Relaxed crystal structures

NiGa2O4 (P4122), relaxed in r2SCAN+U:
{"group": "P4_122", "cell": {"a": 5.85, "c": 8.252}, "sites": [["Ni", "4a", 0, 0.2445, 0], ["Ga", "4b", 0.5, 0.242, 0], ["Ga", "4c", 0.2536, 0.2536, 0.375], ["O", "8d", 0.9896, 0.7411, 0.2503], ["O", "8d", 0.5138, 0.259, 0.2401]]}
